Relaxed structures from a DFT study of Al on C's site at the antiphase boundary on (110) in SiC (F-43m)

They can include metastable forms and reference structures, such as a clean host or a free molecule. Learned potentials proposed many of the starting structures, and made any amorphous part.

A guest at one site (AlC175Si176, charge -1), relaxed in r2SCAN:
352
Lattice="6.1609 -8.7129 0 6.1609 8.7129 0 0 0 34.0665" pbc="T T T"
Si 1.54 -2.01 0.633
Si 4.641 -2.02 0.646
Si 10.762 -2.02 0.646
C 3.109 -0.958 0.599
C 6.132 7.755 0.599
Si 7.701 -6.383 0.69
Si 4.627 -6.342 0.668
C 6.171 -5.269 0.692
Si 7.701 -1.991 0.674
C 6.162 -0.9 0.674
C 9.24 -0.9 0.674
Si 4.614 2.371 0.668
Si 7.701 2.367 0.666
C 3.07 3.444 0.692
C 6.158 3.452 0.666
C 9.244 3.452 0.666
C 1.54 1.092 2.048
Si 6.1 -8.564 2.081
Si 3.142 0.149 2.081
Si 3.094 -4.172 2.213
Si 6.167 -4.161 2.242
Si 9.236 -4.161 2.242
C 4.625 -3.077 2.196
C 7.701 -3.067 2.214
Si 6.162 0.2 2.224
Si 9.241 0.2 2.224
C 4.618 1.289 2.203
C 7.701 1.289 2.205
C 10.784 1.289 2.203
Si 6.147 4.541 2.213
C 4.616 5.636 2.196
C 7.701 5.616 2.173
Si 1.54 -2.059 3.713
Si 4.618 -1.967 3.727
Si 7.701 -1.968 3.749
Si 10.784 -1.967 3.727
C 3.072 -0.902 3.713
Si 7.701 2.384 3.746
C 6.17 7.811 3.713
Si 4.644 -6.327 3.76
C 6.114 -5.152 3.826
C 6.157 -0.879 3.779
C 9.245 -0.879 3.779
Si 4.598 2.386 3.76
C 6.158 3.469 3.777
C 9.245 3.469 3.777
C 3.127 3.561 3.826
Al 1.54 0.505 3.948
Si 7.701 -6.017 4.318
Si 3.084 -4.138 5.336
C 4.591 -3.014 5.27
C 7.701 -3.027 5.278
Si 6.18 0.22 5.342
Si 9.222 0.22 5.342
C 4.695 1.316 5.287
C 7.701 1.299 5.262
C 10.707 1.316 5.287
Si 6.157 4.575 5.336
C 4.65 5.699 5.27
C 7.701 5.652 5.261
Si 6.133 -4.083 5.379
Si 9.269 -4.083 5.379
Si 6.062 -8.478 5.478
Si 3.179 0.235 5.478
Si 7.701 -6.21 6.62
Si 4.617 -6.3 6.802
Si 1.54 -1.957 6.78
Si 4.642 -1.983 6.813
Si 7.701 -1.966 6.805
Si 10.761 -1.983 6.813
Si 4.624 2.413 6.802
Si 7.701 2.387 6.783
C 6.167 -0.875 6.928
C 9.235 -0.875 6.928
C 6.169 3.489 6.927
C 9.234 3.489 6.927
C 6.136 -5.171 6.976
C 3.12 -0.926 6.996
C 3.105 3.542 6.976
C 6.121 7.787 6.996
C 3.076 -0.176 8.418
C 6.16 -0.182 8.412
C 9.243 -0.182 8.412
Si 1.54 0.931 8.425
C 6.163 4.179 8.41
C 9.239 4.179 8.41
C 6.166 8.536 8.418
C 6.152 -4.53 8.455
Si 4.62 0.915 8.539
Si 7.701 0.91 8.535
Si 10.783 0.915 8.539
C 3.09 4.183 8.455
Si 7.701 5.273 8.528
Si 4.629 -3.449 8.554
Si 7.701 -3.45 8.558
Si 4.612 5.264 8.554
Si 6.163 -5.642 9.986
Si 3.074 -1.271 9.994
Si 6.158 -1.281 9.988
Si 9.244 -1.281 9.988
C 1.54 1.985 10.006
Si 3.079 3.071 9.986
Si 6.161 3.075 9.983
Si 9.241 3.075 9.983
Si 6.168 7.442 9.994
C 4.611 -2.351 10.069
C 7.701 -2.356 10.074
C 4.622 1.992 10.067
C 7.701 1.992 10.062
C 10.78 1.992 10.067
C 4.63 6.362 10.069
C 7.701 6.354 10.06
C 6.161 -4.545 11.542
C 3.079 -0.183 11.545
C 6.161 -0.186 11.543
C 9.242 -0.186 11.543
Si 1.54 0.902 11.542
C 3.08 4.168 11.542
C 6.162 4.169 11.539
C 9.241 4.169 11.539
C 6.163 8.53 11.545
Si 4.619 -3.455 11.569
Si 7.701 -3.457 11.575
Si 4.621 0.9 11.573
Si 7.701 0.899 11.571
Si 10.781 0.9 11.573
Si 4.622 5.258 11.569
Si 7.701 5.257 11.567
Si 6.161 -5.637 13.084
C 4.62 -2.37 13.108
C 7.701 -2.37 13.111
Si 3.08 -1.281 13.086
Si 6.161 -1.283 13.087
Si 9.241 -1.283 13.087
C 1.54 1.988 13.089
C 4.621 1.987 13.108
C 7.701 1.987 13.107
C 10.782 1.987 13.108
Si 3.081 3.076 13.084
Si 6.161 3.074 13.085
Si 9.241 3.074 13.085
C 4.621 6.343 13.108
C 7.701 6.343 13.105
Si 6.162 7.432 13.086
C 6.161 -4.551 14.633
Si 4.621 -3.461 14.635
Si 7.701 -3.462 14.637
C 3.08 -0.193 14.632
C 6.161 -0.194 14.633
C 9.242 -0.194 14.633
Si 1.54 0.896 14.625
Si 4.621 0.896 14.635
Si 7.701 0.895 14.635
Si 10.782 0.896 14.635
C 3.08 4.162 14.633
C 6.161 4.163 14.632
C 9.241 4.163 14.632
Si 4.621 5.252 14.635
Si 7.701 5.252 14.634
C 6.161 8.52 14.632
Si 6.161 -5.644 16.17
C 4.621 -2.375 16.174
C 7.701 -2.376 16.176
Si 3.08 -1.287 16.17
Si 6.161 -1.287 16.171
Si 9.242 -1.287 16.172
C 1.54 1.98 16.168
C 4.621 1.981 16.175
C 7.701 1.981 16.174
C 10.782 1.981 16.175
Si 3.081 3.069 16.17
Si 6.161 3.069 16.171
Si 9.241 3.069 16.171
C 4.621 6.337 16.174
C 7.701 6.337 16.173
Si 6.161 7.426 16.17
C 6.161 -4.557 17.716
Si 4.621 -3.467 17.707
Si 7.701 -3.467 17.708
C 3.08 -0.2 17.716
C 6.161 -0.2 17.717
C 9.241 -0.2 17.717
Si 1.54 0.889 17.703
Si 4.621 0.889 17.707
Si 7.701 0.889 17.707
Si 10.782 0.889 17.707
C 3.08 4.156 17.716
C 6.161 4.156 17.716
C 9.241 4.156 17.716
Si 4.621 5.246 17.707
Si 7.701 5.246 17.706
C 6.161 8.513 17.716
C 4.621 -2.382 19.242
C 7.701 -2.382 19.243
C 1.54 1.974 19.239
C 4.621 1.974 19.242
C 7.701 1.974 19.242
C 10.782 1.974 19.242
C 4.621 6.33 19.242
C 7.701 6.331 19.241
Si 6.161 -5.651 19.256
Si 3.08 -1.295 19.256
Si 6.161 -1.295 19.257
Si 9.241 -1.295 19.257
Si 3.08 3.062 19.256
Si 6.161 3.062 19.256
Si 9.241 3.062 19.256
Si 6.161 7.418 19.256
C 6.161 -4.562 20.809
Si 4.621 -3.475 20.772
Si 7.701 -3.475 20.772
C 3.081 -0.205 20.808
C 6.161 -0.205 20.809
C 9.241 -0.205 20.809
Si 1.54 0.882 20.77
Si 4.621 0.882 20.772
Si 7.701 0.882 20.772
Si 10.782 0.882 20.772
C 3.081 4.151 20.809
C 6.161 4.151 20.809
C 9.241 4.151 20.809
Si 4.621 5.238 20.772
Si 7.701 5.238 20.771
C 6.161 8.508 20.808
C 4.621 -2.386 22.284
C 7.701 -2.386 22.286
C 1.54 1.97 22.282
C 4.621 1.97 22.285
C 7.701 1.97 22.285
C 10.782 1.97 22.285
C 4.621 6.326 22.284
C 7.701 6.326 22.284
Si 6.161 -5.661 22.358
Si 3.08 -1.305 22.358
Si 6.161 -1.305 22.359
Si 9.242 -1.305 22.359
Si 3.08 3.051 22.358
Si 6.161 3.051 22.359
Si 9.242 3.051 22.359
Si 6.161 7.408 22.358
Si 4.621 -3.472 23.807
Si 7.701 -3.472 23.809
Si 1.54 0.885 23.805
Si 4.62 0.885 23.808
Si 7.701 0.884 23.809
Si 10.782 0.885 23.808
Si 4.621 5.241 23.807
Si 7.701 5.241 23.807
C 6.161 -4.566 23.937
C 3.08 -0.21 23.935
C 6.161 -0.21 23.938
C 9.242 -0.21 23.938
C 3.08 4.147 23.937
C 6.161 4.147 23.937
C 9.242 4.147 23.937
C 6.161 8.503 23.935
C 6.161 -5.258 25.421
C 3.081 -0.902 25.418
C 6.161 -0.902 25.422
C 9.241 -0.902 25.422
C 3.08 3.455 25.421
C 6.161 3.454 25.42
C 9.242 3.454 25.42
C 6.161 7.811 25.418
Si 4.621 -6.352 25.554
Si 7.701 -6.351 25.551
Si 1.54 -1.995 25.552
Si 4.621 -1.995 25.553
Si 7.701 -1.995 25.556
Si 10.781 -1.995 25.553
Si 4.62 2.361 25.554
Si 7.701 2.361 25.555
Si 6.161 -8.519 26.999
Si 3.081 -4.163 27.002
Si 6.161 -4.162 27.004
Si 9.241 -4.162 27.004
Si 3.08 0.194 26.999
Si 6.161 0.194 27.005
Si 9.242 0.194 27.005
Si 6.161 4.55 27.002
C 4.621 -3.081 27.072
C 7.701 -3.08 27.076
C 1.54 1.276 27.068
C 4.62 1.276 27.073
C 7.701 1.276 27.074
C 10.782 1.276 27.073
C 4.62 5.631 27.072
C 7.701 5.631 27.07
C 3.081 -0.907 28.542
C 6.16 3.45 28.549
C 9.242 3.45 28.549
C 6.16 7.806 28.542
Si 4.622 -6.348 28.59
Si 7.701 -6.35 28.585
C 6.162 -5.262 28.55
Si 1.54 -1.993 28.584
Si 4.621 -1.993 28.589
Si 7.701 -1.992 28.593
Si 10.781 -1.993 28.589
C 6.161 -0.905 28.552
C 9.241 -0.905 28.552
Si 4.62 2.364 28.59
Si 7.701 2.364 28.591
C 3.08 3.451 28.55
Si 6.161 -8.53 30.095
Si 3.082 -4.172 30.104
Si 6.163 -4.173 30.109
Si 9.24 -4.173 30.109
C 4.623 -3.085 30.115
C 7.701 -3.082 30.123
Si 3.08 0.183 30.095
Si 6.16 0.185 30.109
Si 9.242 0.185 30.109
C 1.54 1.269 30.106
C 4.62 1.272 30.117
C 7.701 1.273 30.12
C 10.783 1.272 30.117
Si 6.159 4.54 30.104
C 4.619 5.627 30.115
C 7.701 5.626 30.111
Si 7.701 -6.361 31.648
C 6.166 -5.269 31.645
Si 1.54 -2 31.646
C 3.083 -0.914 31.627
C 6.161 -0.906 31.65
C 9.241 -0.906 31.65
C 3.075 3.444 31.645
C 6.159 3.446 31.642
C 9.243 3.446 31.642
C 6.159 7.799 31.627
Si 4.624 -6.354 31.655
Si 4.626 -2.003 31.653
Si 7.701 -1.997 31.665
Si 10.776 -2.003 31.653
Si 4.617 2.359 31.655
Si 7.701 2.36 31.657
Si 6.164 -8.535 33.164
Si 3.085 -4.179 33.187
Si 6.174 -4.19 33.201
Si 9.228 -4.19 33.201
C 4.636 -3.106 33.179
C 7.701 -3.086 33.199
Si 3.077 0.178 33.164
Si 6.16 0.186 33.198
Si 9.242 0.186 33.198
C 1.54 1.271 33.172
C 4.617 1.273 33.191
C 7.701 1.275 33.193
C 10.785 1.273 33.191
Si 6.156 4.534 33.187
C 4.605 5.607 33.179
C 7.701 5.615 33.173

A guest at one site (AlC175Si176, charge -1), relaxed in r2SCAN:
352
Lattice="6.1609 -8.7129 0 6.1609 8.7129 0 0 0 34.0665" pbc="T T T"
Si 4.626 -6.334 0.648
Si 7.705 -6.334 0.648
C 6.165 -5.246 0.559
Si 1.546 -1.973 0.648
Si 4.609 -1.954 0.613
Si 7.722 -1.954 0.613
Si 10.785 -1.973 0.648
C 3.086 -0.887 0.612
C 6.165 -0.882 0.64
C 9.245 -0.887 0.612
C 6.165 7.824 0.648
Si 4.625 2.38 0.659
Si 7.706 2.38 0.659
C 3.084 3.471 0.66
C 6.166 3.471 0.662
C 9.247 3.471 0.66
Si 6.165 -3.998 1.985
C 4.576 -2.993 2.136
C 7.755 -2.993 2.136
C 1.591 1.219 2.129
C 10.74 1.219 2.129
Si 6.165 -8.511 2.202
Si 3.083 -4.146 2.209
Si 9.248 -4.146 2.209
Si 3.107 0.167 2.176
Si 6.165 0.194 2.201
Si 9.224 0.167 2.176
C 4.632 1.283 2.187
C 7.699 1.283 2.187
Si 6.166 4.566 2.213
C 4.629 5.657 2.188
C 7.702 5.657 2.188
Si 1.546 -1.969 3.73
Si 4.625 -1.977 3.727
Si 7.706 -1.977 3.727
Si 10.785 -1.969 3.73
Si 1.777 2.204 3.722
Si 10.554 2.204 3.722
Si 4.657 2.377 3.73
Si 7.674 2.377 3.73
Al 6.166 -5.235 3.809
C 3.089 -0.891 3.763
C 6.165 -0.893 3.763
C 9.242 -0.891 3.763
C 3.175 3.473 3.765
C 6.166 3.468 3.766
C 9.156 3.473 3.765
C 6.165 7.833 3.765
Si 6.165 -8.511 5.331
Si 3.082 -4.143 5.32
Si 9.248 -4.143 5.32
C 4.579 -2.999 5.293
C 7.751 -2.999 5.293
Si 6.165 0.199 5.326
C 1.591 1.22 5.313
C 10.74 1.22 5.313
C 4.631 1.28 5.252
C 7.699 1.28 5.252
Si 6.165 4.569 5.32
C 4.629 5.656 5.252
C 7.702 5.656 5.252
Si 3.108 0.168 5.357
Si 9.222 0.167 5.357
Si 6.165 -3.99 5.617
Si 4.63 -6.327 6.78
Si 7.7 -6.327 6.78
Si 1.545 -1.985 6.785
Si 4.617 -1.97 6.816
Si 7.713 -1.97 6.816
Si 10.785 -1.985 6.785
Si 4.624 2.37 6.772
Si 7.706 2.369 6.772
C 6.165 -0.883 6.922
C 3.086 3.468 6.907
C 6.165 3.464 6.908
C 9.245 3.468 6.907
C 6.165 7.817 6.921
C 3.093 -0.904 6.965
C 9.238 -0.904 6.965
C 6.165 -5.21 7.054
C 3.078 -0.189 8.426
C 6.165 -0.195 8.41
C 9.252 -0.189 8.426
C 6.165 4.148 8.4
C 3.08 4.153 8.401
C 9.25 4.153 8.401
C 6.165 8.514 8.405
C 6.165 -4.573 8.525
Si 1.539 0.906 8.534
Si 4.622 0.898 8.532
Si 7.708 0.898 8.532
Si 10.79 0.906 8.534
Si 4.624 5.244 8.525
Si 7.706 5.244 8.525
Si 4.637 -3.471 8.56
Si 7.693 -3.471 8.56
Si 6.165 -5.666 10.041
Si 3.081 -1.294 9.991
Si 6.165 -1.297 9.985
Si 9.249 -1.294 9.991
Si 3.08 3.054 9.98
Si 6.165 3.055 9.978
Si 9.249 3.054 9.98
Si 6.165 7.414 9.977
C 4.62 -2.373 10.075
C 7.71 -2.373 10.075
C 1.544 1.97 10.077
C 4.624 1.977 10.061
C 7.706 1.977 10.061
C 10.785 1.97 10.077
C 4.624 6.33 10.056
C 7.705 6.33 10.056
C 3.084 -0.204 11.548
C 6.164 -0.2 11.541
C 9.245 -0.204 11.548
C 3.083 4.154 11.537
C 6.164 4.154 11.534
C 9.246 4.154 11.537
C 6.164 8.506 11.54
C 6.164 -4.556 11.573
Si 4.624 -3.47 11.579
Si 7.705 -3.47 11.579
Si 1.545 0.879 11.577
Si 4.623 0.884 11.569
Si 7.706 0.884 11.569
Si 10.784 0.879 11.577
Si 4.624 5.24 11.565
Si 7.705 5.24 11.565
Si 6.164 -5.651 13.103
C 4.624 -2.382 13.113
C 7.704 -2.381 13.113
Si 3.084 -1.296 13.089
Si 6.164 -1.294 13.087
Si 9.244 -1.296 13.089
C 1.543 1.973 13.112
C 4.624 1.974 13.105
C 7.705 1.974 13.105
C 10.786 1.973 13.112
Si 3.083 3.061 13.084
Si 6.164 3.062 13.081
Si 9.246 3.061 13.084
C 4.624 6.328 13.104
C 7.705 6.328 13.104
Si 6.164 7.415 13.084
C 6.164 -4.56 14.644
Si 4.624 -3.471 14.638
Si 7.704 -3.471 14.638
C 3.084 -0.204 14.634
C 6.164 -0.202 14.632
C 9.245 -0.204 14.634
Si 1.543 0.884 14.637
Si 4.623 0.886 14.633
Si 7.705 0.886 14.633
Si 10.785 0.884 14.637
C 3.083 4.152 14.631
C 6.164 4.152 14.629
C 9.245 4.152 14.631
Si 4.624 5.241 14.632
Si 7.705 5.241 14.632
C 6.164 8.507 14.631
Si 6.164 -5.651 16.176
C 4.624 -2.382 16.175
C 7.704 -2.382 16.175
Si 3.084 -1.294 16.17
Si 6.164 -1.293 16.17
Si 9.244 -1.294 16.17
C 1.543 1.973 16.175
C 4.623 1.974 16.171
C 7.704 1.974 16.171
C 10.785 1.973 16.174
Si 3.083 3.062 16.169
Si 6.164 3.062 16.167
Si 9.245 3.062 16.169
C 4.623 6.33 16.171
C 7.704 6.33 16.171
Si 6.164 7.418 16.168
C 6.164 -4.56 17.717
Si 4.624 -3.471 17.706
Si 7.704 -3.471 17.706
C 3.083 -0.204 17.714
C 6.164 -0.203 17.713
C 9.244 -0.204 17.714
Si 1.543 0.885 17.705
Si 4.623 0.886 17.704
Si 7.704 0.886 17.704
Si 10.784 0.885 17.705
C 3.083 4.153 17.713
C 6.164 4.152 17.712
C 9.244 4.153 17.713
Si 4.623 5.241 17.703
Si 7.704 5.241 17.703
C 6.164 8.508 17.713
C 4.624 -2.382 19.238
C 7.704 -2.382 19.237
C 1.543 1.973 19.238
C 4.623 1.974 19.236
C 7.704 1.974 19.237
C 10.785 1.973 19.237
C 4.623 6.33 19.236
C 7.704 6.33 19.236
Si 6.164 -5.652 19.254
Si 3.083 -1.296 19.253
Si 6.164 -1.295 19.252
Si 9.244 -1.296 19.253
Si 3.083 3.061 19.252
Si 6.164 3.061 19.252
Si 9.244 3.061 19.252
Si 6.164 7.417 19.252
C 6.164 -4.559 20.803
Si 4.624 -3.472 20.767
Si 7.704 -3.472 20.766
C 3.083 -0.202 20.802
C 6.164 -0.202 20.802
C 9.244 -0.202 20.802
Si 1.543 0.884 20.767
Si 4.623 0.885 20.766
Si 7.704 0.884 20.766
Si 10.784 0.884 20.767
C 3.083 4.154 20.802
C 6.164 4.154 20.802
C 9.244 4.154 20.802
Si 4.623 5.24 20.766
Si 7.704 5.241 20.766
C 6.164 8.51 20.802
C 4.624 -2.38 22.276
C 7.704 -2.38 22.276
C 1.543 1.976 22.276
C 4.624 1.976 22.277
C 7.704 1.976 22.277
C 10.785 1.976 22.276
C 4.624 6.332 22.277
C 7.704 6.332 22.277
Si 6.164 -5.656 22.351
Si 3.083 -1.299 22.351
Si 6.164 -1.299 22.351
Si 9.244 -1.299 22.351
Si 3.083 3.057 22.352
Si 6.164 3.057 22.352
Si 9.245 3.057 22.352
Si 6.164 7.413 22.352
Si 4.624 -3.463 23.798
Si 7.704 -3.463 23.798
Si 1.543 0.893 23.799
Si 4.624 0.894 23.799
Si 7.704 0.894 23.799
Si 10.785 0.893 23.799
Si 4.624 5.25 23.8
Si 7.704 5.25 23.8
C 6.164 -4.557 23.924
C 3.084 -0.2 23.926
C 6.164 -0.2 23.927
C 9.245 -0.2 23.926
C 3.083 4.156 23.927
C 6.164 4.156 23.928
C 9.245 4.156 23.927
C 6.164 8.512 23.928
C 6.164 -5.245 25.405
C 3.084 -0.889 25.409
C 6.164 -0.888 25.41
C 9.245 -0.889 25.409
C 3.084 3.467 25.411
C 6.164 3.467 25.412
C 9.245 3.467 25.411
C 6.164 7.823 25.411
Si 4.624 -6.338 25.541
Si 7.704 -6.338 25.541
Si 1.544 -1.983 25.544
Si 4.624 -1.981 25.541
Si 7.704 -1.981 25.541
Si 10.785 -1.983 25.544
Si 4.624 2.375 25.544
Si 7.705 2.375 25.544
Si 6.165 -8.504 26.991
Si 3.085 -4.146 26.991
Si 6.165 -4.146 26.983
Si 9.245 -4.146 26.991
Si 3.084 0.21 26.99
Si 6.165 0.212 26.991
Si 9.245 0.21 26.99
Si 6.165 4.566 26.993
C 4.625 -3.064 27.058
C 7.705 -3.064 27.058
C 1.544 1.291 27.059
C 4.624 1.292 27.062
C 7.705 1.292 27.062
C 10.785 1.291 27.059
C 4.624 5.648 27.063
C 7.705 5.648 27.063
C 6.165 -5.243 28.52
C 3.084 -0.886 28.533
C 6.165 -0.885 28.535
C 9.245 -0.886 28.533
C 3.084 3.47 28.537
C 6.165 3.47 28.539
C 9.246 3.47 28.537
C 6.165 7.825 28.536
Si 4.625 -6.33 28.572
Si 7.704 -6.33 28.572
Si 1.544 -1.974 28.578
Si 4.624 -1.972 28.572
Si 7.706 -1.972 28.572
Si 10.785 -1.974 28.578
Si 4.624 2.384 28.578
Si 7.705 2.384 28.578
Si 6.165 -8.508 30.092
Si 3.086 -4.149 30.093
Si 6.165 -4.148 30.069
Si 9.245 -4.149 30.093
C 4.625 -3.06 30.094
C 7.705 -3.06 30.094
Si 3.084 0.206 30.088
Si 6.165 0.208 30.092
Si 9.246 0.206 30.088
C 1.545 1.292 30.097
C 4.624 1.295 30.104
C 7.706 1.295 30.104
C 10.785 1.292 30.097
Si 6.165 4.563 30.096
C 4.625 5.65 30.105
C 7.705 5.65 30.105
Si 4.628 -6.329 31.631
Si 7.702 -6.329 31.631
C 6.165 -5.242 31.584
Si 1.545 -1.975 31.644
Si 4.624 -1.973 31.633
Si 7.706 -1.973 31.633
Si 10.786 -1.975 31.645
C 3.084 -0.884 31.622
C 6.165 -0.882 31.627
C 9.247 -0.884 31.622
Si 4.624 2.384 31.644
Si 7.707 2.384 31.644
C 3.084 3.471 31.629
C 6.165 3.472 31.633
C 9.247 3.471 31.629
C 6.165 7.826 31.63
Si 6.165 -4.159 33.123
Si 6.165 -8.504 33.179
Si 3.088 -4.153 33.181
Si 9.243 -4.153 33.181
C 4.628 -3.067 33.154
C 7.703 -3.067 33.154
Si 3.078 0.214 33.166
Si 6.165 0.212 33.177
Si 9.253 0.214 33.166
C 1.542 1.3 33.161
C 4.623 1.299 33.174
C 7.707 1.299 33.174
C 10.789 1.3 33.161
Si 6.166 4.559 33.185
C 4.625 5.645 33.175
C 7.706 5.646 33.175
